Relaxed crystal structures

LiZn6AlO8 (Pmn21), relaxed in r2SCAN+rVV10:
{"group": "Pmn2_1", "cell": {"a": 6.396, "b": 11.005, "c": 5.117}, "sites": [["Al", "2a", 0, 0.9178, 0], ["Li", "2a", 0, 0.0807, 0.4958], ["Zn", "4b", 0.2503, 0.1581, -0.0001], ["Zn", "4b", 0.249, 0.6734, 0.001], ["Zn", "2a", 0, 0.4155, 0.0013], ["Zn", "2a", 0, 0.5838, 0.5008], ["O", "2a", 0, 0.9171, 0.3458], ["O", "2a", 0, 0.0696, 0.8851], ["O", "4b", 0.2704, 0.1563, 0.3862], ["O", "4b", 0.2505, 0.6716, 0.3861], ["O", "2a", 0, 0.413, 0.3866], ["O", "2a", 0, 0.5842, 0.8855]]}

Zn(OH)F (Pnma), relaxed in r2SCAN+rVV10:
{"group": "Pnma", "cell": {"a": 10.283, "b": 3.115, "c": 4.581}, "sites": [["Zn", "4c", 0.1284, 0.25, 0.9874], ["F", "4c", 0.8003, 0.25, 0.279], ["O", "4c", 0.9473, 0.25, 0.7855], ["H", "4c", 0.9226, 0.25, 0.5813]]}

MgZnO2 (I41/amd), relaxed in r2SCAN+rVV10:
{"group": "I4_1/amd", "origin": 1, "cell": {"a": 4.219, "c": 8.483}, "sites": [["Mg", "4a", 0, 0, 0], ["Zn", "4b", 0, 0, 0.5], ["O", "8e", 0, 0, 0.2461]]}

Zn3BeO4 (P-43m), no spin, relaxed in r2SCAN+rVV10:
{"group": "P-43m", "cell": {"a": 4.345}, "sites": [["Be", "1a", 0, 0, 0], ["Zn", "3c", 0, 0.5, 0.5], ["O", "4e", 0.2224, 0.2224, 0.2224]]}

MgZn4O5 (P21), relaxed in r2SCAN+rVV10:
{"group": "P2_1", "cell": {"a": 5.598, "b": 5.176, "c": 8.552, "beta": 109.11}, "sites": [["Mg", "2a", 0.0657, 0, 0.8001], ["Zn", "2a", 0.2689, 0.0007, 0.2004], ["Zn", "2a", 0.4653, -0.0019, 0.5998], ["Zn", "2a", 0.6655, 0.0002, -0.0001], ["Zn", "2a", 0.868, 0.0005, 0.3998], ["O", "2a", 0.0659, 0.3801, 0.8003], ["O", "2a", 0.2662, 0.3821, 0.2], ["O", "2a", 0.4655, 0.3805, 0.5997], ["O", "2a", 0.6682, 0.382, 0.0009], ["O", "2a", 0.8676, 0.3819, 0.399]]}

Mg3Zn11O14 (Cm), relaxed in r2SCAN+rVV10:
{"group": "Cm", "cell": {"a": 5.599, "b": 22.629, "c": 5.175, "beta": 90}, "sites": [["Mg", "2a", 0.1667, 0, 0], ["Zn", "4b", 0.1694, 0.143, 0.0006], ["Zn", "4b", 0.1685, 0.2857, 0.0009], ["Zn", "4b", 0.1665, 0.4285, 0.0001], ["Zn", "2a", 0.8315, 0, 0.5004], ["Mg", "4b", 0.835, 0.1429, 0.5002], ["Zn", "4b", 0.8351, 0.2858, 0.4979], ["Zn", "4b", 0.8351, 0.4286, 0.5002], ["O", "2a", 0.1665, 0, 0.3804], ["O", "4b", 0.1669, 0.1428, 0.3822], ["O", "4b", 0.1691, 0.286, 0.3821], ["O", "4b", 0.1683, 0.4281, 0.3821], ["O", "2a", 0.8346, 0, 0.8824], ["O", "4b", 0.8352, 0.1428, 0.8803], ["O", "4b", 0.8354, 0.2856, 0.8806], ["O", "4b", 0.8332, 0.4289, 0.8822]]}

Mg3Zn11O14 (P3), relaxed in r2SCAN+rVV10:
{"group": "P3", "cell": {"a": 8.557, "c": 5.171}, "sites": [["Zn", "1a", 0, 0, 0.003], ["Zn", "3d", 0.1427, 0.4289, -0.0018], ["Zn", "3d", 0.857, 0.5714, -0.0021], ["Zn", "1b", "1/3", "2/3", 0.4953], ["Zn", "3d", 0.4779, 0.0962, 0.4953], ["Mg", "3d", 0.1901, 0.2384, 0.4971], ["O", "1a", 0, 0, 0.3843], ["O", "3d", 0.1425, 0.428, 0.3798], ["O", "3d", 0.8579, 0.573, 0.3795], ["O", "1b", "1/3", "2/3", 0.8783], ["O", "3d", 0.4764, 0.0954, 0.8782], ["O", "3d", 0.1902, 0.238, 0.8782]]}

Mg3Zn11O14 (R3), relaxed in r2SCAN+rVV10:
{"group": "R3", "cell": {"a": 7.94, "c": 14.689}, "sites": [["Zn", "3a", 0, 0, 0], ["Mg", "9b", 0.1423, 0.4282, 0.0006], ["Zn", "9b", 0.8574, 0.5716, 0.0007], ["Zn", "3a", 0, 0, 0.5021], ["Zn", "9b", 0.145, 0.427, 0.5005], ["Zn", "9b", 0.8571, 0.5696, 0.5001], ["O", "3a", 0, 0, 0.2531], ["O", "9b", 0.1413, 0.4271, 0.2514], ["O", "9b", 0.8561, 0.5737, 0.2508], ["O", "3a", 0, 0, 0.7511], ["O", "9b", 0.1402, 0.4286, 0.7497], ["O", "9b", 0.856, 0.5693, 0.7492]]}
